Relaxed structures: In0.0625Ga0.9375As0.75P0.25/In0.25Al0.25Ga0.5P on AlP0.75Sb0.25(001)

Each layer is strained to the substrate's lattice, and an alloy is one quasirandom cell.

Bulk In0.0625Ga0.9375As0.75P0.25, strained in its (001) plane (12 As, 15 Ga, 1 In and 4 P atoms), relaxed in r2SCAN+rVV10:
32
Lattice="7.9748 0 0 0 7.9748 0 0 0 11.2203" pbc="T T T"
In 0.006 7.932 0.65
Ga 0.054 4.031 0.681
Ga 3.936 3.991 0.724
Ga 3.979 7.973 0.696
P 1.987 3.998 2.09
As 5.991 3.997 2.089
As 2.072 7.972 2.177
As 5.901 7.972 2.178
Ga 5.973 2.017 3.545
Ga 2 2.059 3.484
Ga 2.007 5.923 3.493
Ga 5.966 5.963 3.553
As 0.023 2.002 4.922
As 3.963 2.014 4.945
As 0.022 5.973 4.922
As 3.963 5.961 4.945
Ga 0.055 0 6.338
Ga 0.049 3.987 6.348
Ga 3.936 3.994 6.358
Ga 3.933 7.968 6.352
P 2 3.992 7.706
As 5.973 3.992 7.696
P 1.987 7.965 7.725
As 5.989 7.964 7.724
Ga 2.006 2.004 9.021
Ga 5.966 2.014 9.104
Ga 1.97 5.963 9.058
Ga 6.012 5.952 9.137
As 0.022 2.092 10.429
P 0.025 5.879 10.422
As 3.963 2 10.507
As 3.969 5.975 10.506

Bulk In0.25Al0.25Ga0.5P, strained in its (001) plane (4 Al, 8 Ga, 4 In and 16 P atoms), relaxed in r2SCAN+rVV10:
32
Lattice="7.9748 0 0 0 7.9748 0 0 0 10.9363" pbc="T T T"
Ga 7.962 3.968 0.643
Ga 3.998 0.017 0.666
In 7.951 0.012 0.661
Ga 3.998 3.972 0.659
P 2.003 3.894 1.942
P 2.097 0.095 2.027
P 5.966 3.986 2.021
P 5.863 7.973 2.113
Ga 2.048 2.014 3.382
Al 5.936 2.012 3.386
In 2.049 5.96 3.395
Al 5.925 5.961 3.393
P 0.006 1.994 4.602
P 7.874 5.981 4.69
P 3.991 2.01 4.808
P 4.087 5.972 4.898
Al 4.003 0.02 6.189
In 7.962 0.023 6.176
Ga 4 3.972 6.185
In 7.961 3.964 6.175
P 2.088 0.002 7.604
P 5.886 0.011 7.631
P 2.098 3.987 7.581
P 5.873 3.976 7.606
Ga 2.044 2.009 8.91
Ga 5.935 2.01 8.914
Ga 2.045 5.966 8.915
Al 5.939 5.965 8.918
P 7.966 2.083 10.148
P 0.004 5.885 10.17
P 4.001 1.994 10.276
P 3.989 5.983 10.298

A superlattice of the two layers (6 Al, 19 As, 34 Ga, 8 In and 29 P atoms), relaxed in r2SCAN:
96
Lattice="7.9748 0 0 0 7.9748 0 0 0 33.2358" pbc="T T T"
Ga 4.011 0.024 0.677
In 7.952 0.026 0.656
Ga 0.022 3.965 0.708
Ga 3.97 3.969 0.752
As 2.081 0.003 2.138
P 1.987 3.981 2.075
As 5.991 3.96 2.142
As 5.895 0.023 2.207
Ga 2.008 2.049 3.474
Ga 2.003 5.922 3.462
Ga 5.97 5.964 3.548
Ga 5.967 2.008 3.598
As 0.038 1.997 4.927
As 0.029 5.975 4.91
As 3.956 5.962 4.927
As 3.949 2.01 4.963
Ga 0.055 3.989 6.339
Ga 0.06 7.97 6.333
Ga 3.927 7.959 6.348
Ga 3.931 3.999 6.353
P 1.998 3.995 7.702
As 5.975 3.992 7.686
P 1.985 7.961 7.717
As 5.99 7.962 7.71
Ga 2.002 2 9.008
Ga 1.967 5.967 9.045
Ga 5.967 2.009 9.092
Ga 6.015 5.955 9.123
As 0.024 2.087 10.421
P 0.029 5.885 10.407
As 3.958 1.989 10.488
As 3.964 5.985 10.479
Ga 0.06 4.038 11.879
Ga 3.927 3.995 11.891
In 0.015 7.927 11.869
Ga 3.969 7.968 11.911
As 5.972 4.011 13.238
P 2.002 4.004 13.279
As 2.072 7.968 13.418
As 5.899 7.957 13.38
Ga 5.961 2.042 14.677
Ga 2.012 2.084 14.694
Ga 2.023 5.899 14.723
Ga 5.944 5.936 14.745
As 4.003 2.032 16.121
As 7.958 2.095 16.051
As 0.001 5.876 16.099
As 3.978 5.952 16.193
Ga 3.993 0.033 17.542
In 7.951 0.019 17.585
Ga 4.004 3.962 17.598
Ga 7.949 3.962 17.601
P 2.106 0.104 18.93
P 2.005 3.887 18.872
P 5.849 0.003 19.012
P 5.958 3.982 18.964
Ga 2.051 2.008 20.305
Al 5.931 2.003 20.308
In 2.054 5.968 20.302
Al 5.918 5.971 20.305
P 0.003 1.99 21.515
P 7.874 5.985 21.592
P 3.991 2.006 21.726
P 4.085 5.975 21.809
Al 4.002 0.018 23.098
In 7.961 0.02 23.083
Ga 4 3.973 23.09
In 7.959 3.968 23.079
P 2.088 0 24.502
P 5.885 0.009 24.531
P 2.099 3.988 24.486
P 5.871 3.979 24.512
Ga 2.048 2.004 25.808
Ga 5.934 2.005 25.809
Ga 2.049 5.972 25.814
Al 5.937 5.97 25.818
P 7.966 2.077 27.035
P 0.004 5.892 27.057
P 4.003 1.983 27.178
P 3.991 5.996 27.202
Ga 7.964 3.969 28.448
Ga 4.003 0.019 28.533
In 7.951 0.012 28.49
Ga 3.999 3.974 28.471
P 2.003 3.899 29.739
P 5.97 3.987 29.816
P 2.079 0.099 29.879
P 5.89 7.972 29.977
Ga 2.032 2.044 31.202
Al 5.957 2.046 31.207
In 2.031 5.942 31.215
Al 5.949 5.928 31.218
P 0.009 2.11 32.465
P 3.992 2.033 32.584
P 7.879 5.866 32.56
P 4.087 5.953 32.679
